Relaxed surfaces of Hf2N2ScZrC2 (P21/m)

Miller indices refer to the conventional cell with roughly a = 6.5 Å, b = 3.2 Å, c = 9.2 Å, beta = 90.1°. A slab's termination, or an adsorbate's site, needn't be the most stable one. Unless it was free, the lattice is the bulk crystal's, which may come from another functional.

A (001) slab (4 C, 4 Hf, 4 N, 2 Sc and 2 Zr atoms), relaxed in RPBE:
16
Lattice="3.2748 0 0 0 6.5495 0 0 0 22.0214" pbc="T T F"
N 2.456 2.488 7.52
N 2.456 5.699 7.519
Sc 0.819 0.821 7.593
Zr 0.819 4.093 7.627
C 0.819 0.821 9.821
C 0.819 4.093 9.806
Hf 2.456 2.438 9.86
Hf 2.456 5.75 9.853
Hf 0.819 0.8 12.168
C 2.456 2.457 12.216
Hf 0.819 4.111 12.161
C 2.456 5.728 12.201
Zr 2.456 2.457 14.394
Sc 2.456 5.729 14.428
N 0.819 0.851 14.502
N 0.819 4.062 14.502

A (001) slab with H added as an adsorbate (8 C, 1 H, 8 Hf, 8 N, 4 Sc and 4 Zr atoms), relaxed in RPBE with the first 16 atoms held:
33
Lattice="-6.5495 0 0 -3.2748 -6.5495 0 0 0 22.0214" pbc="T T F"
Sc -9.006 -5.729 6.343
Sc -5.731 -5.729 6.343
N -7.368 -4.062 6.27
N -4.093 -4.062 6.27
N -4.093 -0.851 6.269
N -0.819 -0.851 6.269
Zr -5.731 -2.457 6.377
Zr -2.456 -2.457 6.377
C -9.006 -5.728 8.571
C -5.731 -5.728 8.571
Hf -7.368 -4.111 8.61
Hf -4.093 -4.111 8.61
C -5.731 -2.457 8.556
C -2.456 -2.457 8.556
Hf -4.093 -0.8 8.603
Hf -0.819 -0.8 8.603
Hf -8.992 -5.734 10.938
Hf -5.744 -5.734 10.938
C -7.368 -4.09 10.936
Hf -5.745 -2.453 10.932
Hf -2.442 -2.453 10.932
C -4.093 -0.817 10.948
C -0.819 -0.823 10.949
C -4.093 -4.092 10.971
N -9.025 -5.706 13.227
N -5.711 -5.706 13.227
Zr -4.093 -4.091 13.166
N -5.709 -2.478 13.225
N -2.477 -2.478 13.225
Sc -4.093 -0.836 13.191
Sc -0.819 -0.806 13.192
Zr -7.368 -4.095 13.366
H -7.368 -4.081 15.316

A (001) slab with H added as an adsorbate (8 C, 1 H, 8 Hf, 8 N, 4 Sc and 4 Zr atoms), relaxed in RPBE with the first 16 atoms held:
33
Lattice="-6.5495 0 0 -3.2748 -6.5495 0 0 0 22.0214" pbc="T T F"
Sc -9.006 -5.729 6.343
Sc -5.731 -5.729 6.343
N -7.368 -4.062 6.27
N -4.093 -4.062 6.27
N -4.093 -0.851 6.269
N -0.819 -0.851 6.269
Zr -5.731 -2.457 6.377
Zr -2.456 -2.457 6.377
C -9.006 -5.728 8.571
C -5.731 -5.728 8.571
Hf -7.368 -4.111 8.61
Hf -4.093 -4.111 8.61
C -5.731 -2.457 8.556
C -2.456 -2.457 8.556
Hf -4.093 -0.8 8.603
Hf -0.819 -0.8 8.603
Hf -9.006 -5.752 10.872
Hf -5.731 -5.747 10.912
Hf -5.731 -2.432 10.891
Hf -2.456 -2.446 10.893
C -4.098 -0.813 10.948
C -0.815 -0.813 10.948
C -7.373 -4.096 10.968
C -4.089 -4.096 10.968
Zr -7.32 -4.044 13.131
Zr -4.141 -4.044 13.131
Sc -4.036 -0.855 13.155
Sc -0.876 -0.855 13.155
N -5.731 -5.689 13.251
N -5.731 -2.487 13.261
N -2.456 -2.45 13.25
N -9.006 -5.71 13.446
H -9.005 -5.911 14.465

A (001) slab with H added as an adsorbate (8 C, 1 H, 8 Hf, 8 N, 4 Sc and 4 Zr atoms), relaxed in RPBE with the first 16 atoms held:
33
Lattice="-6.5495 0 0 -3.2748 -6.5495 0 0 0 22.0214" pbc="T T F"
Sc -9.006 -5.729 6.343
Sc -5.731 -5.729 6.343
N -7.368 -4.062 6.27
N -4.093 -4.062 6.27
N -4.093 -0.851 6.269
N -0.819 -0.851 6.269
Zr -5.731 -2.457 6.377
Zr -2.456 -2.457 6.377
C -9.006 -5.728 8.571
C -5.731 -5.728 8.571
Hf -7.368 -4.111 8.61
Hf -4.093 -4.111 8.61
C -5.731 -2.457 8.556
C -2.456 -2.457 8.556
Hf -4.093 -0.8 8.603
Hf -0.819 -0.8 8.603
Hf -9.006 -5.73 10.925
Hf -5.731 -5.744 10.949
Hf -2.457 -2.459 10.915
Hf -5.731 -2.443 10.948
C -4.094 -0.822 10.923
C -0.818 -0.822 10.923
C -7.362 -4.093 10.996
C -4.1 -4.093 10.996
N -5.73 -5.844 13.128
N -5.73 -2.346 13.125
Sc -4.092 -0.822 13.153
Sc -0.821 -0.822 13.153
N -9.005 -5.655 13.267
Zr -7.341 -4.094 13.268
Zr -4.126 -4.094 13.268
N -2.456 -2.531 13.268
H -5.737 -4.094 14.748
